Relaxed structures from a DFT study of the ligand transfer O* + SiF4 → O-SiF3* + F*, which hands F to a top Mo atom (originally bonded to 6 O) on bare α-MoO3(010)

They can include metastable forms and reference structures, such as a clean host or a free molecule. Learned potentials proposed many of the starting structures, and made any amorphous part.

A slab (F4Mo18O54Si), relaxed in r2SCAN+rVV10 with the first 27 atoms held:
77
Lattice="11.0355 0 0 0 11.7096 0 0 0 22.5" pbc="T T F"
O 2.753 3.767 6
O 6.432 3.767 6
O 10.111 3.767 6
O 2.753 7.671 6
O 6.432 7.671 6
O 10.111 7.671 6
O 2.753 11.574 6
O 6.432 11.574 6
O 10.111 11.574 6
Mo 2.754 3.602 7.657
Mo 6.432 3.602 7.657
Mo 10.111 3.602 7.657
Mo 2.754 7.505 7.657
Mo 6.432 7.505 7.657
Mo 10.111 7.505 7.657
Mo 2.754 11.409 7.657
Mo 6.432 11.409 7.657
Mo 10.111 11.409 7.657
O 2.754 1.868 7.876
O 6.432 1.868 7.876
O 10.111 1.868 7.876
O 2.754 5.771 7.876
O 6.432 5.771 7.876
O 10.111 5.771 7.876
O 2.754 9.674 7.876
O 6.432 9.674 7.876
O 10.111 9.674 7.876
O 0.915 3.896 8.178
O 4.593 3.895 8.179
O 8.271 3.896 8.178
O 0.912 7.802 8.187
O 4.593 7.799 8.175
O 8.274 7.801 8.186
O 0.911 11.698 8.189
O 4.593 11.702 8.176
O 8.275 11.698 8.187
O 2.754 3.889 10.041
O 6.432 3.888 10.041
O 10.111 3.889 10.038
O 2.757 7.791 10.031
O 6.429 7.792 10.032
O 2.756 11.698 10.032
O 6.429 11.699 10.029
O 10.111 7.8 10.064
O 10.111 11.693 10.095
O 0.913 2.014 10.29
O 4.592 2.016 10.308
O 8.274 2.015 10.289
O 0.913 5.916 10.297
O 4.593 5.918 10.306
O 8.273 5.916 10.302
O 0.926 9.821 10.341
O 4.592 9.823 10.305
O 8.26 9.824 10.338
Mo 0.923 0.285 10.572
Mo 4.593 0.282 10.557
Mo 8.262 0.286 10.571
Mo 0.914 4.184 10.556
Mo 4.593 4.184 10.561
Mo 8.272 4.183 10.557
Mo 0.92 8.083 10.567
Mo 4.593 8.088 10.558
Mo 8.266 8.086 10.568
O 4.595 0.131 12.216
O 0.994 0.178 12.236
O 8.186 0.179 12.233
O 0.913 4.038 12.215
O 4.593 4.039 12.221
O 8.274 4.034 12.216
O 0.958 7.897 12.223
O 4.592 7.941 12.217
O 8.226 7.905 12.223
F 10.117 9.951 12.764
Si 10.268 10.268 14.294
F 10.12 0.09 14.532
F 0.634 9.787 14.774
F 9.151 9.505 15.065

A slab (F4Mo18O54Si), relaxed in r2SCAN+rVV10 with the first 27 atoms held:
77
Lattice="11.0355 0 0 0 11.7096 0 0 0 22.5" pbc="T T F"
O 2.753 3.767 6
O 6.432 3.767 6
O 10.111 3.767 6
O 2.753 7.671 6
O 6.432 7.671 6
O 10.111 7.671 6
O 2.753 11.574 6
O 6.432 11.574 6
O 10.111 11.574 6
Mo 2.754 3.602 7.657
Mo 6.432 3.602 7.657
Mo 10.111 3.602 7.657
Mo 2.754 7.505 7.657
Mo 6.432 7.505 7.657
Mo 10.111 7.505 7.657
Mo 2.754 11.409 7.657
Mo 6.432 11.409 7.657
Mo 10.111 11.409 7.657
O 2.754 1.868 7.876
O 6.432 1.868 7.876
O 10.111 1.868 7.876
O 2.754 5.771 7.876
O 6.432 5.771 7.876
O 10.111 5.771 7.876
O 2.754 9.674 7.876
O 6.432 9.674 7.876
O 10.111 9.674 7.876
O 0.915 3.897 8.177
O 4.593 3.896 8.18
O 8.271 3.897 8.176
O 0.912 7.802 8.187
O 4.593 7.799 8.175
O 8.274 7.8 8.184
O 0.913 11.697 8.187
O 4.592 11.701 8.177
O 8.274 11.698 8.183
O 2.755 3.888 10.038
O 6.432 3.887 10.04
O 10.11 3.889 10.036
O 2.757 7.792 10.03
O 6.429 7.794 10.03
O 2.754 11.699 10.042
O 6.431 11.698 10.035
O 10.111 7.798 10.066
O 10.112 11.693 10.066
O 0.913 2.018 10.276
O 4.593 2.015 10.307
O 8.275 2.015 10.284
O 0.915 5.915 10.292
O 4.593 5.918 10.305
O 8.271 5.916 10.302
O 4.592 9.824 10.307
O 8.263 9.823 10.338
O 0.925 9.822 10.353
Mo 0.919 0.291 10.562
Mo 4.595 0.281 10.562
Mo 8.267 0.286 10.565
Mo 0.915 4.184 10.55
Mo 4.593 4.185 10.558
Mo 8.272 4.183 10.556
Mo 0.921 8.082 10.566
Mo 4.594 8.089 10.556
Mo 8.266 8.086 10.568
O 4.599 0.136 12.221
O 0.951 0.196 12.228
O 8.219 0.18 12.227
O 0.913 4.035 12.21
O 4.592 4.038 12.218
O 8.274 4.032 12.215
O 0.96 7.882 12.22
O 4.594 7.94 12.215
O 8.22 7.906 12.223
F 10.143 9.909 12.791
Si 10.574 10.166 14.279
F 1.071 9.933 14.433
F 10.207 11.626 14.674
F 9.801 9.166 15.19

A slab (F4Mo18O54Si), relaxed in r2SCAN+rVV10 with the first 27 atoms held:
77
Lattice="11.0355 0 0 0 11.7096 0 0 0 22.5" pbc="T T F"
O 2.753 3.767 6
O 6.432 3.767 6
O 10.111 3.767 6
O 2.753 7.671 6
O 6.432 7.671 6
O 10.111 7.671 6
O 2.753 11.574 6
O 6.432 11.574 6
O 10.111 11.574 6
Mo 2.754 3.602 7.657
Mo 6.432 3.602 7.657
Mo 10.111 3.602 7.657
Mo 2.754 7.505 7.657
Mo 6.432 7.505 7.657
Mo 10.111 7.505 7.657
Mo 2.754 11.409 7.657
Mo 6.432 11.409 7.657
Mo 10.111 11.409 7.657
O 2.754 1.868 7.876
O 6.432 1.868 7.876
O 10.111 1.868 7.876
O 2.754 5.771 7.876
O 6.432 5.771 7.876
O 10.111 5.771 7.876
O 2.754 9.674 7.876
O 6.432 9.674 7.876
O 10.111 9.674 7.876
O 0.915 3.896 8.177
O 4.593 3.896 8.179
O 8.271 3.896 8.178
O 0.913 7.802 8.187
O 4.593 7.799 8.175
O 8.274 7.801 8.184
O 0.912 11.698 8.186
O 4.592 11.7 8.178
O 8.274 11.698 8.185
O 2.755 3.889 10.041
O 6.432 3.887 10.042
O 10.111 3.887 10.038
O 2.757 7.791 10.031
O 6.429 7.792 10.031
O 2.755 11.698 10.039
O 6.43 11.696 10.033
O 10.111 7.799 10.062
O 10.112 11.692 10.087
O 0.913 2.015 10.286
O 4.593 2.016 10.309
O 8.273 2.014 10.289
O 0.914 5.914 10.294
O 4.594 5.919 10.306
O 8.272 5.915 10.3
O 4.592 9.824 10.306
O 8.261 9.824 10.34
O 0.925 9.82 10.352
Mo 0.921 0.288 10.57
Mo 4.594 0.282 10.561
Mo 8.263 0.285 10.573
Mo 0.915 4.183 10.554
Mo 4.594 4.185 10.561
Mo 8.272 4.182 10.557
Mo 0.921 8.08 10.565
Mo 4.594 8.089 10.556
Mo 8.267 8.085 10.567
O 4.595 0.134 12.22
O 0.969 0.188 12.236
O 8.203 0.181 12.234
O 0.913 4.037 12.214
O 4.592 4.04 12.22
O 8.274 4.035 12.216
O 0.957 7.883 12.22
O 4.594 7.94 12.215
O 8.223 7.902 12.221
F 10.134 9.925 12.749
Si 10.474 10.174 14.262
F 0.95 9.896 14.511
F 10.131 11.647 14.632
F 9.613 9.202 15.121

A slab (F4Mo18O54Si), relaxed in r2SCAN+rVV10 with the first 27 atoms held:
77
Lattice="11.0355 0 0 0 11.7096 0 0 0 22.5" pbc="T T F"
O 2.753 3.767 6
O 6.432 3.767 6
O 10.111 3.767 6
O 2.753 7.671 6
O 6.432 7.671 6
O 10.111 7.671 6
O 2.753 11.574 6
O 6.432 11.574 6
O 10.111 11.574 6
Mo 2.754 3.602 7.657
Mo 6.432 3.602 7.657
Mo 10.111 3.602 7.657
Mo 2.754 7.505 7.657
Mo 6.432 7.505 7.657
Mo 10.111 7.505 7.657
Mo 2.754 11.409 7.657
Mo 6.432 11.409 7.657
Mo 10.111 11.409 7.657
O 2.754 1.868 7.876
O 6.432 1.868 7.876
O 10.111 1.868 7.876
O 2.754 5.771 7.876
O 6.432 5.771 7.876
O 10.111 5.771 7.876
O 2.754 9.674 7.876
O 6.432 9.674 7.876
O 10.111 9.674 7.876
O 8.277 0.003 8.245
O 0.909 3.893 8.183
O 4.59 3.899 8.175
O 8.27 3.901 8.202
O 0.912 7.794 8.182
O 4.594 7.794 8.182
O 8.271 7.794 8.19
O 0.916 11.704 8.16
O 4.596 11.705 8.153
O 10.132 11.649 9.942
O 2.768 -0.001 9.991
O 6.43 3.914 10.018
O 10.085 3.86 10.035
O 6.443 7.814 10.043
O 6.43 11.707 9.95
O 2.739 3.897 10.057
O 2.748 7.775 10.05
O 10.1 7.803 10.052
O 8.146 1.921 10.219
O 0.898 2.007 10.328
O 4.596 2.041 10.288
O 0.877 5.905 10.309
O 4.592 5.917 10.31
O 0.917 9.812 10.309
O 4.575 9.816 10.291
O 8.294 9.868 10.28
O 8.275 5.946 10.406
Mo 4.662 0.296 10.514
Mo 8.26 4.207 10.53
Mo 0.971 0.271 10.563
Mo 8.376 0.275 10.62
Mo 0.9 4.171 10.568
Mo 4.586 4.18 10.563
Mo 0.915 8.08 10.567
Mo 4.59 8.09 10.561
Mo 8.272 8.131 10.558
F 9.549 0.847 12.028
O 1.091 0.09 12.21
O 4.66 0.134 12.173
O 8.247 3.917 12.171
O 0.894 4.038 12.227
O 4.607 4.036 12.221
O 0.914 7.935 12.226
O 4.601 7.956 12.221
O 8.252 8.034 12.221
O 7.453 11.515 12.19
Si 7.899 11.255 13.736
F 9.234 10.443 13.796
F 6.768 10.401 14.391
F 8.041 0.887 14.515

A slab (F4Mo18O54Si), relaxed in r2SCAN+rVV10 with the first 27 atoms held:
77
Lattice="11.0355 0 0 0 11.7096 0 0 0 22.5" pbc="T T F"
O 2.753 3.767 6
O 6.432 3.767 6
O 10.111 3.767 6
O 2.753 7.671 6
O 6.432 7.671 6
O 10.111 7.671 6
O 2.753 11.574 6
O 6.432 11.574 6
O 10.111 11.574 6
Mo 2.754 3.602 7.657
Mo 6.432 3.602 7.657
Mo 10.111 3.602 7.657
Mo 2.754 7.505 7.657
Mo 6.432 7.505 7.657
Mo 10.111 7.505 7.657
Mo 2.754 11.409 7.657
Mo 6.432 11.409 7.657
Mo 10.111 11.409 7.657
O 2.754 1.868 7.876
O 6.432 1.868 7.876
O 10.111 1.868 7.876
O 2.754 5.771 7.876
O 6.432 5.771 7.876
O 10.111 5.771 7.876
O 2.754 9.674 7.876
O 6.432 9.674 7.876
O 10.111 9.674 7.876
O 8.277 0.002 8.245
O 0.91 3.892 8.183
O 4.59 3.899 8.175
O 8.27 3.901 8.202
O 0.912 7.793 8.185
O 4.594 7.794 8.182
O 8.272 7.794 8.191
O 0.916 11.705 8.159
O 4.596 11.705 8.152
O 10.132 11.649 9.94
O 6.429 11.707 9.948
O 2.767 0 9.988
O 6.431 3.914 10.018
O 10.085 3.861 10.035
O 2.748 7.774 10.05
O 6.444 7.814 10.049
O 2.74 3.897 10.058
O 10.1 7.804 10.062
O 8.152 1.921 10.222
O 0.897 2.008 10.328
O 4.597 2.042 10.287
O 0.878 5.905 10.311
O 4.594 5.917 10.312
O 0.919 9.812 10.309
O 4.574 9.816 10.291
O 8.293 9.869 10.289
O 8.275 5.947 10.407
Mo 4.66 0.297 10.512
Mo 8.26 4.208 10.53
Mo 0.969 0.272 10.562
Mo 8.374 0.273 10.62
Mo 0.9 4.171 10.57
Mo 4.586 4.18 10.563
Mo 0.917 8.08 10.569
Mo 4.591 8.09 10.563
Mo 8.272 8.13 10.566
F 9.552 0.829 12.032
O 1.093 0.089 12.208
O 4.655 0.135 12.171
O 8.247 3.917 12.172
O 0.894 4.037 12.229
O 4.609 4.035 12.222
O 0.92 7.937 12.228
O 4.599 7.957 12.223
O 8.253 8.032 12.229
O 7.441 11.534 12.192
Si 7.858 11.358 13.757
F 9.165 10.509 13.891
F 6.691 10.582 14.445
F 8.028 1.032 14.455

A slab (F4Mo18O54Si), relaxed in r2SCAN+rVV10 with the first 27 atoms held:
77
Lattice="11.0355 0 0 0 11.7096 0 0 0 22.5" pbc="T T F"
O 2.753 3.767 6
O 6.432 3.767 6
O 10.111 3.767 6
O 2.753 7.671 6
O 6.432 7.671 6
O 10.111 7.671 6
O 2.753 11.574 6
O 6.432 11.574 6
O 10.111 11.574 6
Mo 2.754 3.602 7.657
Mo 6.432 3.602 7.657
Mo 10.111 3.602 7.657
Mo 2.754 7.505 7.657
Mo 6.432 7.505 7.657
Mo 10.111 7.505 7.657
Mo 2.754 11.409 7.657
Mo 6.432 11.409 7.657
Mo 10.111 11.409 7.657
O 2.754 1.868 7.876
O 6.432 1.868 7.876
O 10.111 1.868 7.876
O 2.754 5.771 7.876
O 6.432 5.771 7.876
O 10.111 5.771 7.876
O 2.754 9.674 7.876
O 6.432 9.674 7.876
O 10.111 9.674 7.876
O 8.277 0.002 8.245
O 0.91 3.892 8.183
O 4.59 3.899 8.175
O 8.27 3.901 8.202
O 0.912 7.794 8.183
O 4.594 7.794 8.182
O 8.272 7.794 8.19
O 0.916 11.705 8.16
O 4.596 11.705 8.152
O 10.131 11.649 9.941
O 6.429 11.707 9.949
O 2.767 0.001 9.99
O 6.43 3.915 10.018
O 10.085 3.86 10.035
O 2.749 7.775 10.049
O 6.443 7.813 10.044
O 2.74 3.896 10.058
O 10.101 7.804 10.051
O 8.15 1.922 10.218
O 0.898 2.007 10.33
O 4.596 2.042 10.288
O 0.879 5.904 10.309
O 4.593 5.918 10.311
O 0.917 9.813 10.307
O 4.576 9.816 10.291
O 8.293 9.868 10.282
O 8.275 5.946 10.407
Mo 4.661 0.297 10.514
Mo 8.26 4.207 10.53
Mo 0.97 0.271 10.563
Mo 8.374 0.275 10.618
Mo 0.9 4.17 10.57
Mo 4.586 4.181 10.563
Mo 0.916 8.08 10.563
Mo 4.591 8.09 10.562
Mo 8.273 8.131 10.558
F 9.549 0.838 12.03
O 1.092 0.087 12.21
O 4.657 0.136 12.172
O 8.246 3.916 12.171
O 0.894 4.039 12.229
O 4.608 4.037 12.221
O 0.914 7.935 12.222
O 4.6 7.954 12.222
O 8.256 8.033 12.222
O 7.444 11.523 12.187
Si 7.885 11.302 13.741
F 9.207 10.47 13.825
F 6.739 10.484 14.415
F 8.046 0.952 14.485

A slab (F4Mo18O54Si), relaxed in r2SCAN+rVV10 with the first 27 atoms held:
77
Lattice="11.0355 0 0 0 11.7096 0 0 0 22.5" pbc="T T F"
O 2.753 3.767 6
O 6.432 3.767 6
O 10.111 3.767 6
O 2.753 7.671 6
O 6.432 7.671 6
O 10.111 7.671 6
O 2.753 11.574 6
O 6.432 11.574 6
O 10.111 11.574 6
Mo 2.754 3.602 7.657
Mo 6.432 3.602 7.657
Mo 10.111 3.602 7.657
Mo 2.754 7.505 7.657
Mo 6.432 7.505 7.657
Mo 10.111 7.505 7.657
Mo 2.754 11.409 7.657
Mo 6.432 11.409 7.657
Mo 10.111 11.409 7.657
O 2.754 1.868 7.876
O 6.432 1.868 7.876
O 10.111 1.868 7.876
O 2.754 5.771 7.876
O 6.432 5.771 7.876
O 10.111 5.771 7.876
O 2.754 9.674 7.876
O 6.432 9.674 7.876
O 10.111 9.674 7.876
O 0.908 0.003 8.243
O 0.916 3.901 8.202
O 4.595 3.899 8.175
O 8.276 3.893 8.184
O 0.914 7.794 8.189
O 4.592 7.794 8.179
O 8.274 7.794 8.183
O 4.59 11.705 8.152
O 8.27 11.705 8.16
O 10.089 11.65 9.942
O 2.757 11.707 9.947
O 6.418 0 9.988
O 2.754 3.914 10.018
O 10.137 3.86 10.036
O 2.742 7.815 10.045
O 6.446 3.898 10.06
O 6.437 7.774 10.051
O 10.122 7.804 10.051
O 1.037 1.919 10.224
O 4.59 2.043 10.286
O 8.288 2.008 10.329
O 4.591 5.917 10.311
O 8.309 5.905 10.308
O 4.611 9.815 10.292
O 8.267 9.812 10.308
O 0.892 9.869 10.278
O 0.912 5.947 10.407
Mo 4.525 0.298 10.512
Mo 0.925 4.208 10.531
Mo 0.812 0.271 10.622
Mo 8.216 0.272 10.561
Mo 4.598 4.18 10.564
Mo 8.286 4.171 10.57
Mo 0.913 8.132 10.558
Mo 4.594 8.09 10.563
Mo 8.269 8.08 10.566
F 10.677 0.831 12.035
O 4.527 0.135 12.17
O 8.096 0.089 12.207
O 0.939 3.918 12.172
O 4.576 4.037 12.222
O 8.293 4.04 12.229
O 8.272 7.934 12.225
O 0.929 8.038 12.221
O 4.584 7.957 12.223
O 1.744 11.516 12.189
Si 1.341 11.326 13.756
F 0.018 10.505 13.893
F 2.499 10.516 14.42
F 1.207 0.995 14.47

A slab (F4Mo18O54Si), relaxed in r2SCAN+rVV10 with the first 27 atoms held:
77
Lattice="11.0355 0 0 0 11.7096 0 0 0 22.5" pbc="T T F"
O 2.753 3.767 6
O 6.432 3.767 6
O 10.111 3.767 6
O 2.753 7.671 6
O 6.432 7.671 6
O 10.111 7.671 6
O 2.753 11.574 6
O 6.432 11.574 6
O 10.111 11.574 6
Mo 2.754 3.602 7.657
Mo 6.432 3.602 7.657
Mo 10.111 3.602 7.657
Mo 2.754 7.505 7.657
Mo 6.432 7.505 7.657
Mo 10.111 7.505 7.657
Mo 2.754 11.409 7.657
Mo 6.432 11.409 7.657
Mo 10.111 11.409 7.657
O 2.754 1.868 7.876
O 6.432 1.868 7.876
O 10.111 1.868 7.876
O 2.754 5.771 7.876
O 6.432 5.771 7.876
O 10.111 5.771 7.876
O 2.754 9.674 7.876
O 6.432 9.674 7.876
O 10.111 9.674 7.876
O 0.913 3.901 8.207
O 4.589 3.893 8.181
O 8.269 3.899 8.175
O 0.914 7.794 8.193
O 4.591 7.791 8.182
O 8.274 7.793 8.185
O 0.921 11.704 8.216
O 4.594 11.707 8.172
O 8.271 11.706 8.155
O 10.111 11.704 9.948
O 2.731 3.854 10.023
O 10.111 3.913 10.022
O 2.741 7.805 10.046
O 6.428 7.771 10.049
O 2.764 11.676 9.963
O 6.445 11.707 9.988
O 6.419 3.901 10.061
O 10.129 7.818 10.06
O 0.775 1.905 10.212
O 4.584 2.012 10.326
O 8.278 2.042 10.289
O 4.553 5.905 10.31
O 8.278 5.918 10.311
O 4.596 9.809 10.285
O 8.255 9.813 10.292
O 0.941 9.882 10.321
O 0.922 5.94 10.418
Mo 4.634 0.272 10.535
Mo 8.33 0.296 10.514
Mo 0.907 4.203 10.522
Mo 4.578 4.171 10.568
Mo 8.266 4.18 10.566
Mo 0.92 8.135 10.571
Mo 4.596 8.081 10.559
Mo 8.271 8.088 10.565
Mo 0.987 0.269 10.668
O 2.06 0.788 12.146
O 4.711 0.07 12.187
O 8.3 0.135 12.169
O 0.923 3.886 12.162
O 4.558 4.035 12.226
O 8.287 4.04 12.224
O 4.591 7.95 12.22
O 0.93 8.008 12.229
O 8.268 7.955 12.225
F 10.994 11.465 12.16
Si 1.904 0.857 13.762
F 0.576 1.557 14.191
F 3.106 1.693 14.304
F 1.962 11.127 14.366
